Relaxed structures: Ag5InF8

One point defect at a time was put into Ag5InF8: Ag vacancy (4-fold site); Ag vacancy (11-fold site); F interstitial. The perfect cell has 28 atoms. Its lattice was held, and the atoms relaxed.

Ag5InF8 (I-4), relaxed in r2SCAN:
{"group": "I-4", "cell": {"a": 7.119, "c": 7.281}, "sites": [["Ag", "2a", 0, 0, 0], ["Ag", "8g", 0.0952, 0.2536, 0.336], ["F", "8g", 0.0532, 0.3268, 0.0049], ["F", "8g", 0.0702, 0.2185, 0.669], ["In", "2d", 0, 0.5, 0.75]]}

Ag5InF8 (I-4), relaxed in HSE06:
{"group": "I-4", "cell": {"a": 7.285, "c": 7.31}, "sites": [["Ag", "2a", 0, 0, 0], ["Ag", "8g", 0.0988, 0.252, 0.3418], ["F", "8g", 0.046, 0.3268, 0.0129], ["F", "8g", 0.0603, 0.2253, 0.6732], ["In", "2d", 0, 0.5, 0.75]]}

A neutral Ag vacancy (4-fold site) in Ag5InF8 (I-4), 28-atom cell, spin-polarized, relaxed in r2SCAN:
{"group": "P-4", "cell": {"a": 7.119, "c": 7.281}, "sites": [["Ag", "1d", 0.5, 0.5, 0.5], ["Ag", "4h", 0.0681, 0.2411, 0.3009], ["Ag", "4h", 0.2465, 0.6043, 0.13], ["F", "4h", 0.0509, 0.2281, 0.6335], ["F", "4h", 0.0661, 0.3269, 0.9789], ["F", "4h", 0.1984, 0.5284, 0.457], ["F", "4h", 0.284, 0.5742, 0.7991], ["In", "2g", 0, 0.5, 0.7316]]}

A neutral Ag vacancy (4-fold site) in Ag5InF8 (I-4), 28-atom cell, spin-polarized, relaxed in PBEsol:
{"group": "P-4", "cell": {"a": 7.101, "c": 7.26}, "sites": [["Ag", "1d", 0.5, 0.5, 0.5], ["Ag", "4h", 0.0642, 0.2465, 0.3011], ["Ag", "4h", 0.2461, 0.5993, 0.1308], ["F", "4h", 0.0443, 0.2248, 0.6331], ["F", "4h", 0.0667, 0.3243, 0.9804], ["F", "4h", 0.1967, 0.5262, 0.4579], ["F", "4h", 0.2851, 0.5713, 0.8016], ["In", "2g", 0, 0.5, 0.732]]}

A neutral Ag vacancy (4-fold site) in Ag5InF8 (I-4), 28-atom cell, spin-polarized, relaxed in HSE06:
{"group": "P-4", "cell": {"a": 7.285, "c": 7.31}, "sites": [["Ag", "1d", 0.5, 0.5, 0.5], ["Ag", "4h", 0.0895, 0.2449, 0.3192], ["Ag", "4h", 0.2439, 0.6261, 0.1397], ["F", "4h", 0.0478, 0.2477, 0.6443], ["F", "4h", 0.0618, 0.3277, 0.0005], ["F", "4h", 0.216, 0.5341, 0.4505], ["F", "4h", 0.2766, 0.5695, 0.8109], ["In", "2g", 0, 0.5, 0.7667]]}

A neutral Ag vacancy (11-fold site) in Ag5InF8 (I-4), 28-atom cell, spin-polarized, relaxed in r2SCAN:
27
Lattice="0 7.1185 0 7.1185 0 0 0 0 -7.2812" pbc="T T T"
Ag 0.065 0.128 -7.235
F 4.973 6.924 -7.206
F 6.942 2.302 -7.128
F 0.381 5.148 -6.893
F 3.97 2.002 -6.178
Ag 1.832 3.029 -6.06
Ag 5.576 3.87 -5.851
F 3.405 5.181 -5.946
F 1.814 0.408 -5.415
In 3.884 0.052 -5.296
F 5.813 6.758 -4.67
Ag 0.776 5.325 -4.608
F 0.981 2.962 -3.722
Ag 3.324 3.677 -3.651
F 3.747 1.4 -3.608
F 5.676 4.014 -3.527
F 3.193 6.002 -3.501
Ag 1.317 0.609 -3.089
Ag 5.293 6.322 -2.317
F 6.343 1.427 -2.198
F 0.479 5.385 -2.245
In 6.984 3.393 -1.887
Ag 3.95 1.71 -1.278
F 1.889 3.198 -1.257
F 5.159 3.96 -0.976
Ag 2.939 5.302 -1.021
F 2.054 0.357 -0.807

A neutral Ag vacancy (11-fold site) in Ag5InF8 (I-4), 28-atom cell, spin-polarized, relaxed in PBEsol:
27
Lattice="0 7.1007 0 7.1007 0 0 0 0 -7.2595" pbc="T T T"
F 6.971 2.309 -7.068
F 5.008 6.891 -7.149
F 0.452 5.112 -6.899
F 3.941 1.991 -6.273
Ag 1.852 3.056 -5.997
F 3.451 5.171 -5.898
Ag 5.562 3.789 -5.778
F 1.808 0.407 -5.447
In 3.882 0.09 -5.269
Ag 0.675 5.26 -4.644
F 5.787 6.801 -4.553
F 0.947 2.891 -3.673
F 3.678 1.544 -3.649
Ag 3.232 3.794 -3.63
F 5.621 3.994 -3.485
F 3.187 6.084 -3.466
Ag 1.209 0.555 -3.167
F 0.506 5.348 -2.303
Ag 5.284 6.259 -2.253
F 6.283 1.427 -2.154
In 6.987 3.377 -1.83
Ag 3.935 1.605 -1.357
F 1.934 3.197 -1.229
Ag 2.982 5.268 -0.986
F 2.075 0.323 -0.913
F 5.178 3.962 -0.901
Ag 0.1 0.114 -0.023

A neutral F interstitial in Ag5InF8 (I-4), 28-atom cell, spin-polarized, relaxed in r2SCAN:
29
Lattice="0 7.1185 0 7.1185 0 0 0 0 -7.2812" pbc="T T T"
F 2.293 0.66 -7.265
F 0.036 2.3 -7.103
F 0.096 4.973 -7.038
F 3.016 5.423 -6.68
Ag 2.36 3.259 -6.349
F 4.561 1.614 -5.864
Ag 5.027 4.073 -5.724
F 5.19 6.335 -5.351
In 3.177 7.064 -5.322
F 0.994 6.902 -5.066
Ag 6.618 1.873 -4.785
Ag 0.538 4.718 -4.79
F 2.272 1.805 -4.74
F 2.94 5.299 -4.032
Ag 3.669 3.093 -3.37
F 3.762 0.5 -3.257
F 0.822 3.116 -3.327
F 5.637 4.327 -3.16
Ag 6.027 6.723 -3.238
Ag 1.495 0.892 -2.449
F 6.221 1.776 -2.162
F 0.747 5.653 -2.147
Ag 3.273 5.592 -1.667
In 6.985 3.738 -1.508
F 2.051 3.421 -1.288
Ag 4.135 1.649 -0.991
F 5.18 6.611 -0.941
F 4.988 3.792 -0.748
Ag 7.094 0.058 -0.041

A neutral F interstitial in Ag5InF8 (I-4), 28-atom cell, spin-polarized, relaxed in PBEsol:
29
Lattice="0 7.1007 0 7.1007 0 0 0 0 -7.2595" pbc="T T T"
F 2.227 0.683 -7.171
F 0.072 2.383 -6.979
F 0.09 5.04 -7.026
F 2.998 5.409 -6.72
Ag 2.37 3.249 -6.345
F 4.583 1.5 -5.979
Ag 5.013 4.098 -5.763
F 5.194 6.283 -5.272
In 3.167 7.014 -5.298
F 1.008 6.964 -4.937
Ag 0.526 4.722 -4.811
Ag 6.381 1.925 -4.723
F 2.429 1.879 -4.648
F 2.9 5.197 -4.081
Ag 3.896 3.047 -3.445
F 0.682 3.05 -3.396
F 3.795 0.391 -3.249
Ag 6.118 6.745 -3.194
F 5.599 4.417 -3.051
Ag 1.514 0.91 -2.454
F 0.824 5.583 -2.169
F 6.182 1.767 -2.04
Ag 3.235 5.588 -1.713
In 6.97 3.729 -1.471
F 2.021 3.317 -1.347
Ag 4.015 1.619 -1.046
F 5.141 6.584 -0.951
F 4.946 3.737 -0.723
Ag 7.058 0.141 -0.072
